Relaxed structures from a DFT study of Si3Ge (P-4m2) with C on 2.08% of the Si sites (7.5×10²⁰ cm⁻³); ordered alloy, periodic array of neutral dopants, site beside 4 Si, at the undoped r2SCAN lattice

They can include metastable forms, forms that only their symmetry keeps from distorting, and reference structures, such as a clean host or a free molecule. Many lattices were held, and may come from another functional.

A doped cell (1 C, 16 Ge and 47 Si atoms), relaxed in r2SCAN on the undoped crystal's lattice:
64
Lattice="0 0 -10.9852 7.7711 7.7711 5.4926 7.7711 -7.7711 -5.4926" pbc="T T T"
Ge 7.771 -7.541 -16.294
C 7.771 -5.828 -15.036
Si 6.112 -5.828 -13.918
Si 9.43 -5.828 -13.918
Si 5.882 -3.921 -12.466
Si 9.66 -3.921 -12.466
Ge 3.925 -3.913 -11.031
Ge 7.771 -3.876 -10.991
Ge 11.617 -3.913 -11.031
Ge 3.898 -0.004 -10.969
Ge 7.771 0 -10.979
Ge 11.644 -0.004 -10.969
Si 7.771 -5.828 -9.582
Si 3.918 -1.977 -9.584
Si 11.624 -1.977 -9.584
Si 7.771 -1.946 -9.571
Si 3.788 1.943 -9.577
Si 7.771 1.943 -9.577
Si 11.754 1.943 -9.577
Si 5.853 -1.975 -8.197
Si 9.689 -1.975 -8.197
Si 5.784 1.943 -8.241
Si 9.758 1.943 -8.241
Si 1.889 0.035 -6.974
Si 13.653 0.035 -6.974
Si 5.821 -0.002 -6.898
Si 9.721 -0.002 -6.898
Si 5.821 3.887 -6.898
Si 9.721 3.887 -6.898
Si 5.859 -3.93 -6.821
Si 9.683 -3.93 -6.821
Ge 3.846 0.028 -5.538
Ge 7.771 -0.03 -5.5
Ge 11.696 0.028 -5.538
Ge 7.771 3.915 -5.5
Ge 7.771 -4.115 -5.309
Si 7.771 -2.001 -4.083
Si 3.853 -1.908 -4.092
Si 11.689 -1.908 -4.092
Si 3.875 1.943 -4.099
Si 7.771 1.943 -4.094
Si 11.667 1.943 -4.099
Si 7.771 5.887 -4.083
Si 5.821 -1.928 -2.757
Si 9.721 -1.928 -2.757
Si 5.825 1.943 -2.754
Si 9.717 1.943 -2.754
Si 5.821 5.814 -2.757
Si 9.721 5.814 -2.757
Si 1.918 -1.911 -2.705
Si 13.624 -1.911 -2.705
Si 1.946 1.943 -2.733
Si 13.596 1.943 -2.733
Si 5.829 0.004 -1.401
Si 9.713 0.004 -1.401
Si 5.829 3.882 -1.401
Si 9.713 3.882 -1.401
Si 1.912 0.044 -1.328
Si 13.63 0.044 -1.328
Ge 3.898 3.89 0.016
Ge 7.771 3.886 0.006
Ge 11.644 3.89 0.016
Ge 7.771 7.761 -0.005
Si 7.771 5.832 1.414

A doped cell (1 C, 16 Ge and 47 Si atoms), relaxed in r2SCAN on the undoped crystal's lattice:
64
Lattice="0 0 -10.9852 7.7711 7.7711 5.4926 7.7711 -7.7711 -5.4926" pbc="T T T"
Si 8.046 -5.826 -14.879
Si 5.916 -5.824 -13.726
C 9.713 -5.826 -13.731
Si 9.714 -4.157 -12.579
Si 5.816 -3.875 -12.399
Ge 7.811 -7.718 -11.064
Ge 7.812 -3.931 -11.064
Ge 3.884 -3.884 -10.982
Ge 7.767 0 -10.982
Ge 11.66 0 -10.982
Ge 0.049 0.043 -10.903
Ge 3.836 0.043 -10.902
Si 7.765 -5.824 -9.591
Si 3.892 -1.951 -9.567
Si 7.798 -1.976 -9.625
Si 11.629 -1.976 -9.625
Si 7.728 1.947 -9.581
Si 11.699 1.947 -9.582
Si 3.61 1.946 -9.386
Si 5.836 -5.824 -8.226
Si 9.713 -5.825 -8.237
Si 5.863 -1.974 -8.236
Si 13.564 -1.974 -8.236
Si 1.943 -1.852 -8.24
Si 9.714 -1.947 -8.246
Si 5.74 1.947 -8.233
Si 9.714 1.947 -8.242
Si 1.943 0.279 -7.088
Si 9.714 -3.876 -6.881
Si 5.84 -0.003 -6.905
Si 9.714 0.003 -6.9
Si 13.587 -0.003 -6.906
Si 5.84 3.896 -6.906
Si 9.714 3.89 -6.9
Si 5.865 -3.909 -6.847
Ge 3.845 0.053 -5.571
Ge 3.845 3.84 -5.571
Ge 3.889 -3.878 -5.49
Ge 7.773 0.006 -5.49
Ge 11.655 0.006 -5.49
Ge 7.773 3.887 -5.49
Ge 7.821 -3.922 -5.408
Ge 11.607 -3.922 -5.408
Si 3.857 -1.902 -4.133
Si 7.764 -1.927 -4.074
Si 11.663 -1.927 -4.074
Si 3.891 1.946 -4.098
Si 7.77 1.947 -4.08
Si 11.657 1.946 -4.08
Si 7.764 5.82 -4.075
Si 1.942 -1.932 -2.754
Si 9.713 -2.027 -2.746
Si 5.793 -1.904 -2.744
Si 13.634 -1.904 -2.744
Si 5.82 1.948 -2.733
Si 9.714 1.947 -2.737
Si 1.943 -0.002 -1.39
Si 5.792 0.032 -1.355
Si 9.713 -0.039 -1.397
Si 13.635 0.032 -1.356
Si 5.792 3.862 -1.354
Si 9.714 3.932 -1.398
Ge 7.768 3.892 0.003
Si 7.799 5.869 1.36
